Relaxed surfaces of La3Ga4FCl (R3m)

Miller indices refer to the conventional cell with roughly a = 4.2 Å, c = 41.0 Å. A slab's termination, or an adsorbate's site, needn't be the most stable one. Unless it was free, the lattice is the bulk crystal's, which may come from another functional.

A (0001) slab (1 Cl, 1 F, 4 Ga and 3 La atoms), relaxed in r2SCAN+rVV10 with the first 4 atoms held:
9
Lattice="4.2152 0 0 -2.1076 3.6505 0 0 0 27.1609" pbc="T T F"
Ga 2.108 1.217 11.615
Ga 0 0 11.834
La 0 2.434 14.055
Ga 2.108 1.217 15.989
Cl 0 0 7.883
La 0 2.434 9.562
Ga 0 0 16.576
La 0 2.434 18.498
F 2.108 1.217 19.494

A (10-17) slab (4 Cl, 4 F, 16 Ga and 12 La atoms), relaxed in r2SCAN+rVV10 with the first 14 atoms held:
36
Lattice="4.2152 0 0 -2.1076 16.1664 0 0 0 27.1517" pbc="T T F"
La 0 0.039 11.775
Ga 2.108 2.325 11.79
Ga 0 13.677 11.91
Ga 0 3.422 12.541
La 2.108 5.789 12.506
F 0 7.097 13.126
Cl 0 10.265 14.025
La 2.108 12.44 14.109
Ga 0 14.773 14.094
La 2.108 1.962 14.877
Ga 0 4.248 14.892
Ga 2.108 15.6 15.013
Ga 2.108 5.345 15.644
La 0 7.712 15.608
Cl 0 6.423 7.875
Ga 0 10.675 7.928
La 2.108 8.572 8.019
Ga 0 0.371 8.601
La 0 14.23 8.626
Ga 2.108 11.665 8.771
Ga 2.108 1.327 9.464
La 0 3.867 9.564
F 2.108 5.122 10.018
Cl 2.108 8.357 10.926
Ga 2.108 12.918 10.907
La 0 10.553 11.051
F 2.108 9.18 16.237
La 0 14.449 17.103
Cl 2.108 12.3 17.169
Ga 0 0.618 17.251
La 0 3.901 17.982
Ga 2.108 6.254 17.998
Ga 2.108 1.559 18.059
La 2.108 9.604 18.566
Ga 0 7.258 18.702
F 0 10.646 19.024

A (21-37) slab (8 Cl, 8 F, 32 Ga and 24 La atoms), relaxed in r2SCAN+rVV10 with the first 27 atoms held:
72
Lattice="11.1525 0 0 -5.5762 14.1125 0 0 0 25.9978" pbc="T T F"
Ga 0.797 2.975 11.207
La 3.186 5.057 11.192
F 5.576 5.926 11.461
Cl -0.797 8.297 11.85
La 1.593 10.159 11.886
Ga 3.983 12.202 11.88
La 3.186 0.674 12.219
Ga 5.576 2.663 12.225
Ga -4.78 12.52 12.278
La -0.797 5.372 12.535
Ga 7.966 3.29 12.551
F 1.593 6.241 12.804
Cl 6.373 8.612 13.194
La -2.39 10.474 13.23
Ga 0 12.517 13.223
La 10.356 0.989 13.562
Ga 1.593 2.978 13.569
Ga 2.39 12.835 13.621
Ga 3.983 3.605 13.894
La 6.373 5.687 13.879
F -2.39 6.556 14.148
Cl 2.39 8.926 14.537
La 4.78 10.788 14.573
Ga -3.983 12.831 14.567
La 6.373 1.304 14.906
Ga 8.763 3.292 14.912
Ga -1.593 13.149 14.965
Cl -0.005 7.495 7.726
Ga 4.926 11.043 7.86
La 2.373 9.318 8.029
Ga -3.87 11.708 8.086
La -1.538 13.797 8.28
Ga 6.572 2.079 8.407
Ga 8.908 2.489 8.381
La 0.104 4.529 8.734
F 2.121 5.589 9.14
Ga 0.737 11.463 9.094
La -1.613 9.583 9.162
Cl 7.296 7.665 9.338
La 11.092 0.024 9.422
Ga 2.288 2.019 9.373
Ga 3.213 11.81 9.548
Ga 4.681 2.493 9.875
La 7.249 4.815 10.064
F -1.495 5.633 10.153
Cl 3.232 8.038 10.512
Ga -3.188 11.927 10.491
La 5.651 9.823 10.576
Ga 9.523 2.314 10.835
La 7.19 0.287 10.895
Ga -0.768 12.23 10.902
F 0.083 6.7 14.903
La 2.338 5.992 15.075
Ga 0.028 3.491 15.392
F 4.741 6.907 15.397
La 0.776 11.167 15.86
Cl -1.613 9.336 15.992
Ga 3.251 13.246 15.954
Ga 4.808 3.606 16.347
La 2.442 1.588 16.37
La -1.687 6.233 16.446
Ga 5.632 13.641 16.424
Ga 7.22 4.184 16.619
Cl 5.69 9.498 17.124
La -3.277 11.541 17.166
Ga -0.907 13.359 17.401
La 5.717 6.557 17.541
Ga 1.456 13.91 17.523
La 9.48 1.955 17.567
Ga 0.681 4.125 17.705
Ga 3.022 4.688 17.753
F 7.914 7.264 17.924

A (11-26) slab (6 Cl, 6 F, 24 Ga and 18 La atoms), relaxed in r2SCAN+rVV10 with the first 23 atoms held:
54
Lattice="7.301 0 0 2.4337 14.3724 0 0 0 29.0936" pbc="T T F"
Ga 6.084 0.039 12.231
Ga 1.217 0.552 12.388
La 2.434 7.709 12.379
La 3.65 2.493 12.984
Ga 4.867 9.612 12.963
Ga 7.301 9.821 13.027
F 6.084 3.243 13.214
La 2.434 11.944 13.678
Cl 3.65 5.365 13.865
Ga 4.867 13.794 14.246
La 6.084 7.09 14.394
Ga 7.301 14.306 14.403
La 7.301 1.875 14.999
Ga 8.518 8.994 14.978
Ga 3.65 9.203 15.042
F 2.434 2.625 15.229
La 6.084 11.326 15.693
Cl 7.301 4.747 15.88
Ga 8.518 13.175 16.261
La 2.434 6.472 16.409
Ga 3.65 13.688 16.418
La 3.65 1.257 17.014
Ga 4.867 8.375 16.993
Cl 7.653 7.272 8.203
La 2.358 9.275 8.398
Ga 4.818 11.234 8.847
Ga 7.303 11.233 8.861
La 2.398 13.307 9.558
Cl 3.602 6.92 9.743
Ga 2.422 0.929 10.17
Ga 4.869 1.107 10.3
La 6.064 8.472 10.257
Ga 8.489 10.404 10.965
Ga 3.67 10.562 10.993
La 7.343 3.041 11.125
Cl 7.125 6.07 11.742
La 6.066 12.601 11.678
F 1.965 3.882 12.03
Ga 7.349 8.562 17.113
F 6.154 2.003 17.198
Cl 3.827 4.182 17.711
La 2.435 10.638 17.672
Ga 4.8 12.633 18.329
Ga 7.301 12.557 18.334
La 5.987 6.069 18.481
La 7.099 0.53 18.943
Ga 8.517 7.671 19.152
Ga 3.679 8.064 19.286
F 4.659 1.319 19.374
La 6.146 9.978 19.835
F 1.669 1.246 20.206
Ga 3.618 11.852 20.474
Ga 8.477 12.358 20.544
La 5.885 14.137 20.733

A (1 1 -2 15) slab (7 Cl, 7 F, 28 Ga and 21 La atoms), relaxed in r2SCAN+rVV10 with the first 27 atoms held:
63
Lattice="7.301 0 0 -1.2168 17.3162 0 0 0 29.3408" pbc="T T F"
La 2.434 4.859 12.263
La 6.084 15.794 12.681
Cl 3.65 2.144 12.837
Ga 4.867 12.475 12.792
Ga 0 12.9 13.118
F 1.217 16.417 13.159
La 6.084 9.657 13.287
Ga 4.867 6.439 13.474
Ga 0 6.612 13.608
La 6.084 3.576 13.935
La 2.434 14.511 14.354
Cl 0 0.862 14.51
Ga 1.217 11.192 14.464
Ga 3.65 11.618 14.79
F 4.867 15.134 14.831
La 2.434 8.374 14.959
Ga 1.217 5.156 15.147
Ga 3.65 5.33 15.28
La 2.434 2.294 15.608
La 6.084 13.229 16.026
Ga 4.867 9.909 16.136
Cl 2.434 16.895 16.182
Ga 0 10.335 16.463
F 1.217 13.852 16.504
La 6.084 7.092 16.631
Ga 4.867 3.873 16.819
Ga 0 4.047 16.952
Cl 0.305 5.914 8.098
La 2.322 7.615 9.056
Cl 3.627 5.005 9.493
La 6.075 12.25 10.054
Ga 0.009 9.387 10.22
Ga 4.826 9.362 10.183
La 6.118 6.216 10.546
Ga 1.14 13.995 11.079
Cl -0.008 3.513 11.232
La 2.58 16.812 11.254
Ga 3.69 14.154 11.385
F 5.962 0.15 11.647
La 2.403 11.014 11.574
Ga 1.199 7.765 11.801
Ga 3.684 7.997 11.948
La 6.092 0.947 17.39
La 2.509 11.937 17.494
Cl -0.96 15.7 17.797
Ga 1.187 8.74 17.927
Ga 3.655 8.838 18.007
La 2.457 5.744 18.175
F 4.777 12.491 18.296
Ga 1.21 2.536 18.353
Ga 3.733 2.718 18.7
La 1.163 17.267 19.245
La 5.946 10.543 19.406
Ga 0.054 7.259 19.61
Ga 4.789 7.3 19.664
La 6.099 4.459 20.008
Ga 4.963 1.187 20.399
Ga 0.179 1.551 20.531
Ga 1.963 3.508 20.633
F 0.561 10.743 20.828
La 2.376 9.225 20.889
F 4.114 10.799 20.928
Ga 2.028 6.105 21.353

A (2 1 -3 13) slab (9 Cl, 9 F, 36 Ga and 27 La atoms), relaxed in r2SCAN+rVV10 with the first 31 atoms held:
81
Lattice="11.1525 0 0 -2.3898 14.9849 0 0 0 27.093" pbc="T T F"
La -0.797 5.821 11.616
F 1.593 6.724 11.724
Cl 6.373 9.127 11.682
Ga 5.576 3.101 11.796
Ga 7.966 3.776 12.004
La 3.186 1.143 12.146
Ga 7.169 13.524 12.276
La 4.78 11.515 12.649
Ga -1.593 13.908 12.611
La 6.373 6.372 12.881
Cl 2.39 9.677 12.947
F 8.763 7.275 12.989
Ga 1.593 3.651 13.061
Ga 3.983 4.327 13.269
La 10.356 1.694 13.412
Ga 3.186 14.075 13.542
La 0.797 12.066 13.914
Ga 5.576 14.459 13.876
La 2.39 6.922 14.146
Cl -1.593 10.228 14.212
Ga 8.763 4.202 14.327
F 4.78 7.826 14.254
Ga 0 4.877 14.534
La 6.373 2.244 14.677
Ga -0.797 14.625 14.807
Ga 3.983 0.025 15.141
La 7.966 12.616 15.179
La 9.559 7.473 15.411
F 0.797 8.376 15.52
Cl 5.576 10.778 15.478
Ga 4.78 4.752 15.592
Ga 6.441 1.6 8.119
Ga 8.768 2.145 8.111
La -0.096 4.108 8.172
La 1.595 14.45 8.423
Ga 8.118 11.633 8.499
Ga -0.667 12.321 8.623
Ga 2.259 2.128 8.987
La 5.555 10.033 8.986
F 9.355 5.658 9.129
Cl 3.289 8.134 9.085
La 7.166 4.649 9.303
F 0.889 5.791 9.432
Ga 4.64 2.531 9.523
La 8.705 14.921 9.532
Ga 3.912 12.322 9.659
La 1.568 10.436 10.068
Ga 6.414 12.685 10.075
La 3.103 5.343 10.445
F 5.558 6.173 10.425
Ga 9.518 2.536 10.49
Cl -0.67 8.638 10.673
La 7.177 0.513 10.907
Ga 0.812 2.814 10.877
Ga -0.017 12.998 10.95
Ga 2.403 13.366 11.311
La 8.814 10.923 11.425
F 7.297 8.089 15.039
La 2.378 2.811 15.939
Ga 7.19 5.015 16.035
Ga 8.722 0.255 16.079
Ga 0.012 0.647 16.434
La 3.994 13.175 16.489
La 5.494 7.928 16.587
Cl 1.517 11.337 16.843
Ga 0.803 5.334 16.944
Ga 3.232 5.921 17.104
Ga 4.821 0.901 17.333
La 9.597 3.347 17.341
La 1.739 8.38 17.695
La -0.054 13.819 17.663
Ga 7.206 1.357 17.775
F 3.897 9.22 17.766
Cl 8.755 12.055 18.015
Ga 7.856 6.069 18.19
Ga -0.945 6.638 18.244
La 5.491 3.916 18.475
Ga 0.677 1.305 18.793
Ga 3.055 1.842 18.816
La 7.084 14.356 18.86
Cl 5.085 12.35 19.006

A (1 0 -1 10) slab (4 Cl, 4 F, 16 Ga and 12 La atoms), relaxed in r2SCAN+rVV10 with the first 18 atoms held:
36
Lattice="4.2152 0 0 0 18.3539 0 0 0 24.7717" pbc="T T F"
Ga 2.108 6.122 10.553
Ga 0 0.427 10.72
La 2.108 9.657 10.673
La 0 3.867 10.925
Ga 0 7.331 11.108
F 0 11.051 11.064
La 2.108 16.484 11.129
Cl 0 14.327 11.414
Ga 2.108 1.398 11.486
Ga 0 8.542 13.286
La 0 12.078 13.406
Ga 2.108 2.848 13.453
La 2.108 6.287 13.658
Ga 2.108 9.751 13.841
F 2.108 13.472 13.797
La 0 0.551 13.862
Cl 2.108 16.747 14.147
Ga 0 3.818 14.219
Ga 0 3.61 7.725
La 0 7.121 8.147
F 2.108 8.386 8.052
Ga 2.108 16.12 8.054
La 2.108 1.346 8.169
Ga 2.108 4.649 8.486
La 0 14.063 8.49
Cl 2.108 11.92 8.624
Ga 0 17.25 8.739
La 2.108 14.393 16.032
Ga 2.108 10.986 16.053
Ga 0 5.339 16.216
F 0 15.466 16.267
La 0 8.673 16.4
La 2.108 2.978 16.484
Ga 0 12.098 16.537
Cl 0 0.925 16.868
Ga 2.108 6.385 16.87

A (01-15) slab (4 Cl, 4 F, 16 Ga and 12 La atoms), relaxed in r2SCAN+rVV10 with the first 14 atoms held:
36
Lattice="4.2152 0 0 2.1076 15.0272 0 0 0 28.7133" pbc="T T F"
Cl 2.108 5.427 12.374
F 4.215 2.905 12.588
Ga 4.215 14.865 12.561
La 2.108 12.113 12.673
Ga 4.215 9.39 12.798
Ga 2.108 9.097 13.999
La 4.215 6.584 14.218
La 4.215 1.202 14.496
Ga 4.215 13.39 14.569
Cl 4.215 3.949 15.712
F 2.108 1.427 15.926
Ga 2.108 13.387 15.899
La 4.215 10.635 16.011
Ga 2.108 7.912 16.136
Ga 2.108 1.848 7.9
La 4.215 4.119 8.194
Cl 4.215 6.882 9.111
Ga 4.215 1.308 9.209
La 4.215 13.662 9.248
F 2.108 4.475 9.411
Ga 2.108 11.434 9.525
Ga 4.215 10.646 10.585
La 2.108 8.188 10.809
Ga 2.108 14.828 11.195
La 2.108 2.626 11.28
Ga 4.215 7.737 17.395
La 2.108 5.143 17.591
La 4.215 14.795 17.804
Ga 2.108 12.001 18.006
F 4.215 0.433 18.626
Cl 2.108 2.571 19.212
Ga 4.215 11.372 19.16
La 2.108 9.152 19.438
Ga 4.215 6.489 19.478
Ga 2.108 6.021 20.774
La 4.215 3.922 20.866

A (01-18) slab (4 Cl, 4 F, 16 Ga and 12 La atoms), relaxed in r2SCAN+rVV10 with the first 15 atoms held:
36
Lattice="4.2152 0 0 0 16.8393 0 0 0 27.2646" pbc="T T F"
Ga 2.108 13.531 11.55
Ga 0 7.852 12
La 0 16.329 12.041
La 2.108 10.546 12.417
La 0 4.821 12.835
Ga 0 13.266 12.853
Ga 2.108 7.327 13.119
F 2.108 16.266 13.487
Cl 0 1.941 13.777
Ga 0 11.421 14.528
Ga 2.108 5.742 14.978
La 2.108 14.219 15.019
La 0 8.436 15.396
La 2.108 2.71 15.814
Ga 2.108 11.155 15.831
Cl 0 5.666 8.31
Ga 0 16.171 8.652
Ga 2.108 10.505 9.219
La 2.108 1.525 9.294
La 0 12.745 9.378
La 2.108 7.01 9.761
Ga 2.108 15.394 9.84
Ga 0 9.518 10.079
F 0 1.669 10.624
Cl 2.108 4.09 10.837
Ga 0 5.307 16.177
F 0 14.178 16.533
Cl 2.108 16.654 16.799
Ga 2.108 9.418 17.659
Ga 0 3.635 17.945
La 0 12.152 17.923
La 2.108 6.281 18.445
Ga 0 8.528 18.618
La 0 0.814 18.743
F 2.108 13.033 18.721
Ga 2.108 2.878 19.088

A (11-23) slab (5 Cl, 5 F, 20 Ga and 15 La atoms), relaxed in r2SCAN+rVV10 with the first 17 atoms held:
45
Lattice="7.301 0 0 -1.2168 13.9011 0 0 0 25.7197" pbc="T T F"
Ga 2.434 1.319 11.142
Ga 4.867 1.849 11.223
La 0 3.856 11.531
F 2.434 4.631 11.65
Cl 0 6.825 11.987
La 2.434 8.609 12.26
Ga 4.867 10.577 12.562
Ga 0 10.793 12.595
La 2.434 12.988 12.932
Ga 6.084 0.999 13.225
Ga 1.217 1.529 13.306
La 3.65 3.536 13.614
F 6.084 4.312 13.733
Cl 3.65 6.506 14.07
La 6.084 8.29 14.343
Ga 1.217 10.257 14.645
Ga 3.65 10.473 14.678
La 2.321 9.561 8.08
Cl 0.368 7.456 8.226
Ga 4.841 11.389 8.233
Ga -0.005 11.6 8.279
La 2.464 13.688 8.683
Ga 6.052 2.079 9.01
Ga 1.202 2.045 9.082
La 3.692 4.156 9.651
Cl 3.608 7.301 9.652
La 6.101 8.983 10.087
Ga 1.196 11.015 10.465
Ga 3.679 11.186 10.46
La 6.066 13.331 10.802
F 5.217 5.032 11.101
La 6.068 12.604 15.019
Ga 2.382 0.639 15.333
Ga 4.878 0.8 15.347
La -0.089 3.252 15.567
F 2.311 3.861 15.832
Cl 0.261 6.235 15.959
F 4.972 4.081 16.171
La 2.379 8.192 16.434
Ga 4.868 9.917 16.848
Ga 0.018 10.199 16.926
La 2.478 12.27 17.177
Ga 6.097 0.791 17.546
La 3.651 2.646 17.454
Ga 1.223 0.527 17.563

A (2 1 -3 13) slab (9 Cl, 9 F, 36 Ga and 27 La atoms), relaxed in r2SCAN+rVV10 with the first 31 atoms held:
81
Lattice="11.1525 0 0 -2.3898 14.9849 0 0 0 26.7947" pbc="T T F"
Ga 2.39 13.358 11.346
La 8.763 10.965 11.384
La -0.797 5.821 11.616
F 1.593 6.724 11.724
Cl 6.373 9.127 11.682
Ga 5.576 3.101 11.796
Ga 7.966 3.776 12.004
La 3.186 1.143 12.146
Ga 7.169 13.524 12.276
La 4.78 11.515 12.649
Ga -1.593 13.908 12.611
La 6.373 6.372 12.881
Cl 2.39 9.677 12.947
F 8.763 7.275 12.989
Ga 1.593 3.651 13.061
Ga 3.983 4.327 13.269
La 10.356 1.694 13.412
Ga 3.186 14.075 13.542
La 0.797 12.066 13.914
Ga 5.576 14.459 13.876
La 2.39 6.922 14.146
Cl -1.593 10.228 14.212
Ga 8.763 4.202 14.327
F 4.78 7.826 14.254
Ga 0 4.877 14.534
La 6.373 2.244 14.677
Ga -0.797 14.625 14.807
Ga 3.983 0.025 15.141
La 7.966 12.616 15.179
La 9.559 7.473 15.411
Cl 5.576 10.778 15.478
Cl 6.832 7.436 7.941
Ga 8.856 2.165 8.058
La 0.068 4.105 8.117
Ga 6.522 1.878 8.182
Ga 8.136 11.776 8.506
La 1.692 14.439 8.459
Ga -0.661 12.445 8.583
F 1.474 5.804 8.747
La 5.684 9.905 8.905
Ga 2.283 2.005 9.055
F 9.621 5.604 9.195
La 7.228 4.902 9.26
Cl 3.323 8.244 9.321
Ga 4.634 2.58 9.514
La 8.693 14.98 9.537
Ga 3.918 12.279 9.67
La 1.555 10.451 10.081
Ga 6.382 12.697 10.065
La 3.132 5.376 10.408
Ga 9.499 2.505 10.493
F 5.514 6.145 10.556
Cl -0.694 8.653 10.65
Ga 0.804 3.014 10.821
La 7.165 0.509 10.9
Ga -0.023 13 10.954
F 7.296 8.09 15.048
F 0.789 8.451 15.491
Ga 4.767 4.769 15.572
La 2.372 2.812 15.942
Ga 7.18 5.01 16.037
Ga 8.716 0.229 16.091
Ga 0.007 0.659 16.407
La 3.956 13.195 16.369
La 5.49 7.918 16.584
Ga 0.801 5.364 16.921
Cl 1.548 11.366 16.885
Ga 3.23 5.924 17.107
Ga 4.799 0.894 17.348
La 9.587 3.36 17.319
La 1.739 8.394 17.662
La -0.055 13.847 17.654
Ga 7.185 1.251 17.838
F 3.922 9.247 17.809
Cl 8.684 12.11 18.087
Ga 7.859 6.076 18.191
Ga -0.939 6.657 18.242
La 5.508 3.924 18.478
Ga 0.721 1.366 18.743
Ga 3.093 1.916 18.881
La 7.213 14.518 18.862

A (1 2 -3 14) slab (9 Cl, 9 F, 36 Ga and 27 La atoms), relaxed in r2SCAN+rVV10 with the first 36 atoms held:
81
Lattice="11.1525 0 0 0 15.1742 0 0 0 28.8579" pbc="T T F"
Ga 3.186 9.302 12.022
La 9.559 11.703 12.131
Ga 4.78 13.845 12.119
F 8.763 2.291 12.292
La 2.39 1.19 12.792
Cl 6.373 4.496 12.818
La 1.593 6.521 12.75
Ga 7.966 8.713 12.762
Ga 7.169 14.136 12.763
Ga 10.356 8.717 13.271
La 5.576 11.118 13.381
Ga 0.797 13.26 13.369
F 4.78 1.706 13.542
La 9.559 0.605 14.042
La 8.763 5.935 14
Ga 3.983 8.128 14.011
Ga 3.186 13.55 14.013
Cl 2.39 3.911 14.067
Ga 6.373 8.131 14.521
La 1.593 10.532 14.63
Ga 7.966 12.674 14.618
F 0.797 1.12 14.791
La 4.78 5.35 15.249
La 5.576 0.02 15.291
Cl 9.559 3.325 15.316
Ga 0 7.543 15.261
Ga 10.356 12.965 15.262
Ga 2.39 7.546 15.77
La 8.763 9.947 15.88
Ga 3.983 12.089 15.868
F 7.966 0.535 16.04
La 0.797 4.764 16.498
Ga 7.169 6.957 16.51
Ga 6.373 12.379 16.512
La 1.593 14.608 16.54
Cl 5.576 2.74 16.566
Cl 0.253 6.581 8.33
La 2.272 8.41 9.069
Ga 8.858 11.127 9.227
Ga 0.062 10.436 9.35
Cl 7.339 5.926 9.503
La 6.279 12.899 9.615
Ga 1.73 0.438 9.882
Ga 4.114 0.063 10.113
La 9.496 7.756 10.136
Cl 3.191 5.845 10.323
Ga 4.681 10.282 10.276
La 10.4 2.202 10.53
Ga 7.113 9.981 10.732
Ga 8.699 14.654 10.728
La 2.33 12.371 10.759
La 5.607 7.159 11.435
Ga 11.121 14.486 11.353
Cl 10.337 5.158 11.513
Ga 0.753 9.386 11.523
La 6.358 1.637 11.677
F 0.284 2.398 12.519
Ga 9.594 6.995 17.085
La 4.781 9.264 17.092
F 4.088 0.014 17.224
Ga 11.124 11.696 17.229
Cl 1.893 2.222 17.558
Ga 2.403 11.351 17.61
La 7.993 4.34 17.756
Ga 3.154 6.332 17.755
La 8.618 13.991 17.793
Ga 5.638 6.223 18.39
La 0.872 8.663 18.495
Ga 7.212 11.027 18.481
La 4.707 13.491 18.807
La 3.881 3.805 18.952
Ga 9.642 10.658 18.953
F 2.231 14.371 19.027
F 6.694 14.812 18.991
Ga 10.239 5.819 19.231
F 10.221 14.413 19.501
Ga 1.472 5.474 19.606
La 7.985 8.133 19.602
Ga 3.161 10.907 19.946
Ga 5.435 10.084 19.992
La 0.723 12.801 19.968
